Relaxed structures: LaOCl on ZrSeS

In the stack, the two sheets are strained by up to about 3% to share a cell.

The stack (Cl24La24O24S15Se15Zr15), relaxed in r2SCAN+rVV10:
117
Lattice="11.2422 0 0 -5.6211 16.5501 0 0 0 25.6719" pbc="T T F"
Se -0.009 2.199 7.024
Se 3.754 2.198 7.02
Se 7.495 2.202 7.034
Se 1.87 5.514 7.014
Se 5.627 5.51 7.028
Se 9.362 5.51 7.032
Se -0.004 8.821 7.022
Se 3.751 8.824 7.019
Se 7.495 8.814 7.033
Se -1.871 12.123 7.025
Se 1.876 12.135 7.02
Se 5.621 12.125 7.025
Se -3.748 15.431 7.02
Se 0.005 15.439 7.025
Se 3.743 15.441 7.025
Zr 1.873 3.312 8.608
Zr 5.618 3.309 8.628
Zr 9.37 3.308 8.632
Zr 0.001 6.622 8.619
Zr 3.745 6.623 8.614
Zr 7.493 6.617 8.635
Zr -1.873 9.926 8.627
Zr 1.874 9.932 8.615
Zr 5.62 9.926 8.625
Zr -3.747 13.232 8.622
Zr 0.001 13.234 8.623
Zr 3.749 13.235 8.624
Zr -5.619 16.544 8.619
Zr -1.872 16.544 8.616
Zr 1.874 16.546 8.63
S 1.877 1.109 9.956
S 5.614 1.115 9.99
S 9.374 1.114 9.996
S 0.011 4.429 9.975
S 3.734 4.43 9.966
S 7.491 4.424 10.006
S -1.872 7.734 9.996
S 1.874 7.746 9.964
S 5.609 7.736 9.992
S -3.748 11.032 9.989
S 0.005 11.047 9.986
S 3.743 11.05 9.984
S -1.874 14.343 9.977
S 5.627 14.347 9.982
S 1.877 14.359 9.994
Cl 7.342 1.552 13.238
Cl 7.341 7.065 13.237
Cl -1.099 9.821 13.238
Cl 4.532 9.815 13.242
Cl -3.905 12.596 13.239
Cl 1.717 12.573 13.234
Cl 4.519 15.348 13.241
Cl -1.086 15.352 13.247
Cl 1.713 1.561 13.277
Cl -1.108 4.306 13.257
Cl 4.54 4.305 13.268
Cl 1.713 7.049 13.27
La 4.53 1.549 14.692
La 10.143 1.549 14.69
La 1.714 4.307 14.697
La 7.338 4.307 14.686
La -1.099 7.066 14.69
La 4.529 7.065 14.692
La 1.715 9.825 14.691
La 7.337 9.823 14.687
La -1.094 12.582 14.689
La 4.525 12.583 14.689
La -3.907 15.341 14.693
La 1.716 15.342 14.687
O 0.308 0.168 15.97
O 3.121 0.168 15.97
O 5.932 0.169 15.97
O 8.74 0.169 15.969
O 0.308 2.928 15.972
O 3.122 2.928 15.972
O 5.933 2.927 15.971
O 8.74 2.928 15.97
O 0.308 5.687 15.972
O 3.122 5.687 15.972
O 5.933 5.688 15.97
O 8.74 5.687 15.97
O -2.502 8.446 15.969
O 0.309 8.446 15.968
O 3.121 8.446 15.969
O 5.932 8.446 15.969
O -2.501 11.204 15.966
O 0.309 11.204 15.968
O 3.12 11.204 15.968
O 5.931 11.203 15.966
O -2.501 13.961 15.968
O 0.31 13.961 15.967
O 3.12 13.961 15.967
O 5.93 13.961 15.969
La 1.714 1.548 17.248
La -1.097 4.307 17.25
La 1.714 7.065 17.249
La -1.096 9.822 17.249
La 4.525 9.824 17.249
La -3.906 12.581 17.249
La 1.715 12.583 17.249
La -1.094 15.34 17.25
La 7.336 1.549 17.251
La 4.527 4.306 17.251
La 7.335 7.065 17.25
La 4.526 15.34 17.252
Cl 4.526 1.549 18.705
Cl 10.147 1.549 18.705
Cl 1.715 4.308 18.705
Cl 7.337 4.308 18.706
Cl -1.095 7.067 18.705
Cl 4.526 7.067 18.705
Cl 1.715 9.825 18.704
Cl 7.336 9.825 18.705
Cl -1.095 12.583 18.704
Cl 4.526 12.583 18.704
Cl -3.906 15.341 18.704
Cl 1.716 15.341 18.705
